Relaxed point defects in GeSiO4 (P3121)

Each is one defect in a periodic cell, named by the atoms that it adds and removes. Nearby atoms may have rearranged, and its site needn't be the most stable one. Unless it was free, the lattice is the bulk crystal's, which may come from another functional.

One Ge vacancy (Ge20O84Si21), relaxed in r2SCAN:
125
Lattice="-2.4758 4.2883 11.058 0 17.1531 11.058 -14.855 0 11.058" pbc="T T T"
O -1.758 0.627 2.399
O -3.78 1.319 4.283
O -0.743 5.006 4.88
Si -3.66 2.384 5.506
Si -1.044 6.419 5.601
O -2.11 2.526 5.966
O -4.473 1.825 6.795
O -2.071 6.057 6.799
Ge -6.11 1.971 7.341
Ge -3.687 6.329 7.34
O -4.376 4.846 7.916
O -1.818 9.108 7.975
O -6.194 3.111 8.652
O -3.684 7.409 8.7
O -1.219 11.733 8.799
Si -5.27 4.337 9.173
Si -2.715 8.593 9.227
O -6.281 5.486 9.717
O -3.674 9.765 9.799
O -4.3 3.907 10.405
O -1.726 8.093 10.415
O -9.143 3.83 10.511
O -6.862 8.103 10.505
Ge -8.568 2.289 11.066
Ge -6.236 6.591 11.063
Ge -3.607 10.898 11.115
Ge -1.13 15.333 11.078
O -4.605 6.82 11.571
O -11.992 2.389 11.683
O -9.438 6.872 11.689
O -1.996 11.045 11.701
O -14.602 1.739 12.265
O -2.064 14.738 12.419
O -7.107 6.026 12.459
O -4.576 10.352 12.453
Si -3.709 6.309 12.814
Si -6.137 10.563 12.843
Si -3.603 14.864 12.912
Si -8.628 6.282 12.968
O -6.731 9.164 13.399
O -4.114 13.409 13.396
O -9.209 4.847 13.453
O -13.893 5.055 13.74
O -3.711 7.493 13.921
O -6.278 11.678 14.008
O -11.107 2.785 14.126
O -8.715 7.38 14.172
O -3.737 15.905 14.152
Ge -10.204 4.163 14.709
Ge -5.11 12.767 14.666
Ge -14.818 4.012 14.771
Ge -7.721 8.692 14.752
Ge -2.759 17.201 14.756
O -11.186 5.468 15.32
O -8.641 10.076 15.292
O -13.819 2.73 15.406
O -5.988 14.027 15.445
O -4.073 11.871 15.707
O -11.462 8.068 15.923
O -6.72 16.501 16.023
O -6.709 8.107 16.054
O -1.755 16.625 16.062
O -8.98 12.72 16.168
O -10.409 13.055 16.18
Si -11.025 6.607 16.477
Si -8.6 11.122 16.545
Si -6.052 15.149 16.603
O -9.496 6.754 17.003
O -12.092 11.026 17.073
O -7.063 11.268 17.054
O -4.574 15.535 17.15
O -14.511 7.028 17.238
O -9.502 15.375 17.223
O -9.483 10.49 17.74
O -11.897 6.124 17.756
O -14.453 10.392 17.916
O -6.874 14.561 17.875
Ge -13.47 6.33 18.433
Ge -11.081 10.563 18.392
Ge -8.471 14.774 18.491
Ge -3.675 14.925 18.509
O -14.115 4.789 18.897
O -11.536 9.012 19.034
O -6.656 17.605 19.029
O -9.078 13.261 19.082
O -11.136 11.706 19.698
O -13.442 7.355 19.828
O -8.508 15.92 19.796
Si -15.032 4.3 20.144
Si -10.143 12.863 20.24
Si -12.49 8.584 20.28
Si -15.066 12.921 20.323
Si -7.573 17.144 20.29
O -11.062 14.132 20.639
O -16.027 5.463 20.681
O -13.429 9.831 20.702
O -8.548 18.348 20.772
O -3.577 18.45 20.853
O -11.582 16.751 21.374
O -6.631 16.708 21.54
O -14.122 12.425 21.551
Ge -16.044 6.544 22.041
Ge -10.984 15.24 21.973
Ge -13.481 10.897 22.067
O -9.366 15.375 22.564
O -14.401 15.698 22.727
O -6.966 19.697 22.726
O -14.442 10.162 23.31
O -11.997 14.658 23.262
O -9.547 18.78 23.407
Si -13.297 15.396 23.879
Si -11.086 18.908 23.916
Si -15.854 10.623 23.962
O -11.449 17.299 24.266
O -12.87 16.947 24.398
O -15.639 11.974 24.82
O -13.913 14.404 24.999
Ge -14.895 13.191 25.786
O -16.21 14.067 26.505
Si -16.108 15.185 27.679
Si -13.275 18.93 27.654
O -14.434 18.691 28.758
Ge -15.997 19.066 29.393
O -16.648 17.616 30.089
O -15.943 20.22 30.691
